Relaxed structures from a DFT study of the Σ17 (530)[001] symmetric tilt grain boundary in bcc W

They can include metastable forms and reference structures, such as a clean host or a free molecule. Learned potentials proposed many of the starting structures, and made any amorphous part.

One form of the boundary (W48), relaxed in r2SCAN:
{"group": "P2_1/c", "cell": {"a": 3.169, "b": 26.667, "c": 9.374, "beta": 99.73}, "sites": [["W", "4e", 0.0464, 0.0511, 0.0877], ["W", "4e", 0.0657, 0.222, 0.9791], ["W", "4e", 0.111, 0.6114, 0.7042], ["W", "4e", 0.1564, 0.1505, 0.2661], ["W", "4e", 0.1934, 0.5107, 0.8826], ["W", "4e", 0.2726, 0.0917, 0.5577], ["W", "4e", 0.2796, 0.6763, 0.0002], ["W", "4e", 0.2998, 0.7295, 0.2791], ["W", "4e", 0.3197, 0.1894, 0.7349], ["W", "4e", 0.3355, 0.5709, 0.1764], ["W", "4e", 0.4246, 0.0302, 0.8533], ["W", "4e", 0.4698, 0.6337, 0.4722]]}

One form of the boundary (W50), relaxed in r2SCAN:
{"group": "P2_1", "cell": {"a": 3.169, "b": 27.778, "c": 9.374, "beta": 99.73}, "sites": [["W", "2a", 0.0262, 0.5302, 0.5998], ["W", "2a", 0.0573, 0.1851, 0.5118], ["W", "2a", 0.0593, 0.7762, 0.4835], ["W", "2a", 0.0624, 0.9307, 0.5799], ["W", "2a", 0.0836, 0.3766, 0.7143], ["W", "2a", 0.1153, 0.6317, 0.7749], ["W", "2a", 0.1202, 0.0843, 0.6953], ["W", "2a", 0.1427, 0.8268, 0.7535], ["W", "2a", 0.1439, 0.2309, 0.784], ["W", "2a", 0.1742, 0.4709, 0.8933], ["W", "2a", 0.2088, 0.9887, 0.8728], ["W", "2a", 0.2267, 0.7288, 0.9644], ["W", "2a", 0.2462, 0.3114, 0.0147], ["W", "2a", 0.2617, 0.5675, 0.0651], ["W", "2a", 0.2646, 0.1471, 0.9953], ["W", "2a", 0.2925, 0.8918, 0.0445], ["W", "2a", 0.3225, 0.4093, 0.1863], ["W", "2a", 0.3541, 0.6582, 0.2471], ["W", "2a", 0.3556, 0.0502, 0.1667], ["W", "2a", 0.3852, 0.8032, 0.2324], ["W", "2a", 0.404, 0.2177, 0.2805], ["W", "2a", 0.4085, 0.5082, 0.3627], ["W", "2a", 0.4441, 0.9526, 0.3429], ["W", "2a", 0.4553, 0.3541, 0.4764], ["W", "2a", 0.4933, 0.608, 0.5433]]}

One form of the boundary (W48), relaxed in r2SCAN:
{"group": "P2_1", "cell": {"a": 3.169, "b": 26.688, "c": 9.374, "beta": 99.73}, "sites": [["W", "2a", 0.016, 0.3842, 0.0731], ["W", "2a", 0.0453, 0.6413, 0.13], ["W", "2a", 0.0473, 0.0473, 0.052], ["W", "2a", 0.0776, 0.7924, 0.1154], ["W", "2a", 0.0821, 0.2148, 0.1528], ["W", "2a", 0.1014, 0.4847, 0.2471], ["W", "2a", 0.1362, 0.9479, 0.2268], ["W", "2a", 0.1665, 0.3168, 0.3643], ["W", "2a", 0.1852, 0.5889, 0.4257], ["W", "2a", 0.1935, 0.1138, 0.3429], ["W", "2a", 0.236, 0.8456, 0.4062], ["W", "2a", 0.2466, 0.2643, 0.6335], ["W", "2a", 0.2466, 0.4255, 0.5375], ["W", "2a", 0.2835, 0.0075, 0.5185], ["W", "2a", 0.2864, 0.7034, 0.6015], ["W", "2a", 0.335, 0.5292, 0.7145], ["W", "2a", 0.3662, 0.1693, 0.629], ["W", "2a", 0.3687, 0.9028, 0.6955], ["W", "2a", 0.3913, 0.3687, 0.831], ["W", "2a", 0.4267, 0.6301, 0.8869], ["W", "2a", 0.4289, 0.0644, 0.8121], ["W", "2a", 0.4451, 0.8008, 0.8679], ["W", "2a", 0.4523, 0.217, 0.9011], ["W", "2a", 0.4833, 0.4661, 0.0106]]}

The boundary's supercell (W144), relaxed in r2SCAN:
144
Lattice="9.507 0 0 4.7535 9.2391 0 0 0 26.6667" pbc="T T T"
W 5.155 8.021 0.254
W 8.324 8.021 0.254
W 11.493 8.021 0.254
W 1.986 0.962 0.772
W 5.155 0.962 0.772
W 8.324 0.962 0.772
W 3.556 3.127 1.329
W 6.725 3.127 1.329
W 9.894 3.127 1.329
W 5.142 5.304 1.857
W 8.311 5.304 1.857
W 11.48 5.304 1.857
W 6.755 7.466 2.411
W 9.924 7.466 2.411
W 13.092 7.466 2.411
W 0.421 0.425 2.938
W 3.59 0.425 2.938
W 6.759 0.425 2.938
W 1.929 2.566 3.53
W 5.098 2.566 3.53
W 8.267 2.566 3.53
W 3.494 4.769 3.981
W 6.663 4.769 3.981
W 9.832 4.769 3.981
W 5.241 6.924 4.663
W 8.41 6.924 4.662
W 11.579 6.924 4.662
W 6.885 9.094 5.02
W 10.054 9.094 5.02
W 13.223 9.094 5.02
W 3.334 2.107 5.87
W 6.503 2.107 5.869
W 9.672 2.107 5.87
W 4.869 4.337 6.085
W 8.038 4.337 6.085
W 11.207 4.337 6.086
W 5.647 8.955 7.179
W 8.816 8.955 7.179
W 11.985 8.955 7.179
W 4.112 6.718 7.381
W 7.281 6.718 7.381
W 10.45 6.718 7.381
W 2.928 4.46 8.249
W 6.096 4.46 8.249
W 9.266 4.46 8.249
W 1.285 2.289 8.602
W 4.454 2.289 8.602
W 7.623 2.289 8.602
W 2.698 0.13 9.289
W 5.867 0.13 9.29
W 9.036 0.13 9.29
W 5.889 7.168 9.733
W 9.058 7.168 9.733
W 12.227 7.168 9.733
W 4.385 5.028 10.329
W 7.554 5.028 10.329
W 10.723 5.028 10.329
W 2.795 2.828 10.855
W 5.964 2.828 10.855
W 9.133 2.828 10.855
W 1.182 0.666 11.41
W 4.351 0.666 11.41
W 7.52 0.666 11.41
W 4.349 7.728 11.939
W 7.518 7.728 11.938
W 10.687 7.728 11.938
W 5.948 5.562 12.493
W 9.117 5.562 12.493
W 12.286 5.562 12.493
W 4.364 3.384 13.013
W 7.533 3.384 13.013
W 10.702 3.384 13.013
W 2.767 1.218 13.587
W 5.936 1.218 13.587
W 9.105 1.218 13.587
W 5.937 8.277 14.106
W 9.106 8.278 14.106
W 12.275 8.278 14.106
W 4.366 6.112 14.662
W 7.535 6.112 14.662
W 10.704 6.112 14.662
W 2.78 3.936 15.19
W 5.949 3.936 15.19
W 9.118 3.935 15.191
W 1.168 1.773 15.744
W 4.337 1.773 15.744
W 7.506 1.773 15.744
W 7.501 8.814 16.271
W 10.67 8.814 16.271
W 13.839 8.814 16.271
W 5.994 6.673 16.863
W 9.163 6.673 16.863
W 12.332 6.673 16.863
W 4.429 4.47 17.314
W 7.597 4.47 17.314
W 10.766 4.47 17.314
W 2.681 2.315 17.996
W 5.85 2.315 17.996
W 9.019 2.315 17.996
W 1.038 0.145 18.353
W 4.207 0.145 18.353
W 7.376 0.145 18.354
W 4.588 7.132 19.203
W 7.758 7.132 19.202
W 10.927 7.132 19.203
W 3.053 4.902 19.419
W 6.222 4.902 19.419
W 9.391 4.902 19.419
W 2.276 0.284 20.513
W 5.444 0.284 20.513
W 8.613 0.284 20.513
W 3.81 2.521 20.714
W 6.979 2.521 20.714
W 10.148 2.521 20.714
W 4.995 4.779 21.582
W 8.164 4.779 21.582
W 11.333 4.779 21.582
W 9.806 6.95 21.935
W 6.637 6.95 21.935
W 12.975 6.95 21.935
W 5.224 9.109 22.623
W 8.394 9.109 22.623
W 11.562 9.109 22.623
W 2.034 2.071 23.066
W 5.203 2.071 23.066
W 8.372 2.071 23.066
W 3.538 4.211 23.662
W 6.707 4.211 23.662
W 9.876 4.211 23.662
W 5.127 6.412 24.188
W 8.296 6.412 24.188
W 11.465 6.411 24.188
W 6.741 8.573 24.744
W 9.91 8.573 24.744
W 13.079 8.573 24.744
W 3.573 1.511 25.272
W 6.742 1.511 25.272
W 9.911 1.511 25.272
W 1.974 3.677 25.826
W 5.143 3.677 25.826
W 8.312 3.677 25.826
W 3.558 5.855 26.346
W 6.727 5.855 26.346
W 9.896 5.855 26.346

The cleaved cell (W48), relaxed in r2SCAN with forces of up to 0.11 eV/Å left:
48
Lattice="3.169 0 0 -1.5845 9.2391 0 0 0 39.6667" pbc="T T F"
W -0.407 8.717 7.115
W 1.174 6.692 7.549
W -0.409 4.519 8.085
W 1.172 2.339 8.563
W 2.758 0.16 9.069
W -0.412 7.198 9.677
W 1.174 5.027 10.182
W -0.411 2.849 10.708
W 1.171 0.686 11.268
W 1.173 7.76 11.824
W -0.408 5.58 12.371
W 1.174 3.409 12.884
W 2.754 1.247 13.45
W -0.414 8.305 13.98
W 1.178 6.138 14.536
W -0.409 3.959 15.061
W 1.148 1.798 15.613
W 1.144 8.84 16.141
W -0.355 6.695 16.738
W 1.245 4.493 17.184
W 2.661 2.336 17.866
W 1.019 0.169 18.217
W 1.422 7.15 19.09
W -0.132 4.914 19.287
W 2.245 0.295 20.38
W 0.63 2.53 20.576
W 1.811 4.788 21.45
W 0.285 6.956 21.801
W -1.132 9.113 22.483
W 2.022 2.076 22.929
W 0.352 4.22 23.526
W 1.941 6.417 24.054
W 0.383 8.579 24.605
W 0.386 1.519 25.131
W 1.963 3.686 25.686
W 0.377 5.867 26.216
W -1.202 8.029 26.783
W 1.969 0.961 27.296
W 0.38 3.14 27.842
W 1.963 5.306 28.399
W 0.381 7.469 28.959
W 0.382 0.407 29.484
W 1.965 2.579 29.989
W 0.382 4.78 30.598
W 1.964 6.959 31.104
W 0.383 9.138 31.581
W 0.382 2.073 32.118
W 1.969 4.097 32.552
